Relaxed surfaces of SiO2 (P-1)

Miller indices refer to the conventional cell with roughly a = 8.9 Å, b = 10.3 Å, c = 8.8 Å, alpha = 89.6°, beta = 91.6°, gamma = 89.2°. A slab's termination, or an adsorbate's site, needn't be the most stable one. Unless it was free, the lattice is the bulk crystal's, which may come from another functional.

A (120) slab (96 O and 48 Si atoms), relaxed in r2SCAN+rVV10 with the first 56 atoms held:
144
Lattice="8.9276 0 0 -0.8159 20.2644 0 0 0 27.1693" pbc="T T F"
O 1.675 5.675 11.288
O 6.25 9.788 11.294
O 1.464 10.592 11.327
O 1.695 15.826 11.267
O 1.957 0.462 11.408
O 6.532 4.574 11.414
O 5.696 14.688 11.436
O 5.928 19.921 11.375
O 8.66 0.761 12.839
Si 1.33 5.234 12.806
Si 6.689 10.09 12.814
Si 0.966 10.367 12.842
Si 2.037 15.469 12.807
Si 7.184 0.086 12.866
Si 1.302 0.351 12.88
Si 7.071 4.862 12.91
O 8.674 4.975 12.916
O 8.291 10.232 12.873
Si 5.189 15.078 12.921
O 3.587 15.092 12.959
O 2.107 3.878 13.179
O 1.151 14.211 13.268
O 5.744 16.546 13.287
O 6.119 1.137 13.44
O 6.42 6.248 13.429
O 1.618 9.012 13.424
O 6.039 11.467 13.351
O 0.624 19.093 13.367
O 6.205 8.865 13.745
O 1.403 11.63 13.741
O 1.704 16.741 13.73
O 1.784 6.411 13.818
O 6.383 19.049 13.802
O 2.079 1.331 13.883
O 6.672 3.667 13.901
O 5.716 14 13.991
Si 2.634 2.799 14.249
O 4.236 2.786 14.21
Si 6.857 7.511 14.327
O 8.46 7.645 14.296
O 8.076 12.903 14.253
Si 0.752 13.016 14.259
O 8.091 17.117 14.33
Si 6.521 17.526 14.289
Si 0.639 17.792 14.303
Si 5.786 2.409 14.362
Si 1.134 7.788 14.355
Si 6.493 12.644 14.363
O 2.127 3.19 15.734
O 6.36 7.285 15.842
O 1.291 13.304 15.755
O 5.866 17.416 15.761
O 1.079 18.221 15.794
O 6.128 2.052 15.903
O 1.573 8.09 15.875
O 6.148 12.202 15.881
O 5.876 17 7.055
O 2.16 3.669 7.184
O 6.487 6.675 7.284
O 8.652 2.395 7.815
O 8.267 13.027 7.892
Si 1.317 2.962 8.225
O 3.968 7.577 8.151
Si 5.661 7.349 8.372
Si 6.403 17.539 8.372
O 8.143 17.69 8.472
Si 7.391 2.664 8.689
Si 2.552 7.658 8.738
O 1.634 6.4 8.845
O 1.721 16.699 8.835
Si 0.694 17.876 8.826
O 6.738 4.061 8.921
O 6.041 8.864 8.87
O 1.308 11.541 8.943
O 5.955 19.062 8.872
O 1.916 1.616 8.994
Si 0.512 12.95 9.043
O 5.995 14.01 8.997
Si 7.104 12.863 9.068
O 1.961 9.02 9.243
O 6.411 11.416 9.183
O 1.581 14.132 9.175
O 1.317 19.258 9.24
O 6.664 1.43 9.369
O 0.782 3.887 9.543
O 3.83 15.372 9.711
O 6.182 16.611 9.736
O 5.616 6.424 9.781
O 8.404 9.743 9.751
Si 6.775 9.94 9.762
Si 1.003 10.228 9.825
Si 2.248 15.459 9.777
O 8.824 0.122 9.874
Si 1.478 0.383 9.873
Si 0.835 5.445 9.914
Si 5.433 15.209 9.923
Si 6.411 20.205 9.859
Si 6.755 5.329 9.987
O 8.246 5.988 10.029
O 8.296 12.963 10.252
O 8.455 4.915 16.918
O -0.423 11.89 17.14
Si 2.39 2.669 17.246
Si 1.068 12.549 17.182
Si 6.82 7.649 17.344
Si 6.988 12.432 17.256
Si 6.345 17.494 17.296
O 7.926 17.756 17.296
Si 0.596 17.937 17.311
O 1.641 1.267 17.434
Si 5.575 2.419 17.392
Si 1.048 7.938 17.408
O 8.346 8.135 17.419
O 2.207 11.454 17.388
O 3.993 2.506 17.459
O 7.041 13.991 17.626
O 1.159 16.447 17.8
O 5.862 8.858 17.926
O 5.691 18.884 17.929
O 6.242 3.745 17.994
O 1.412 6.461 17.986
Si 7.311 4.928 18.126
Si 0.719 5.015 18.102
O 1.828 3.867 18.173
O 6.515 6.336 18.226
O 1.085 13.817 18.248
O 5.907 16.262 18.176
Si 7.129 0.001 18.344
O 6.102 1.179 18.334
O 1.782 9.013 18.299
O 6.189 11.478 18.325
O 1.052 19.08 18.298
Si 5.271 10.22 18.431
Si 0.433 15.214 18.48
O 8.608 0.188 18.697
Si 1.42 0.339 18.797
Si 2.162 10.528 18.798
Si 6.506 14.915 18.945
O 3.855 10.3 19.019
O 8.483 4.851 19.277
O 8.099 15.483 19.354
O 1.336 11.203 19.885
O 5.663 14.209 19.985
O 1.947 0.877 20.114
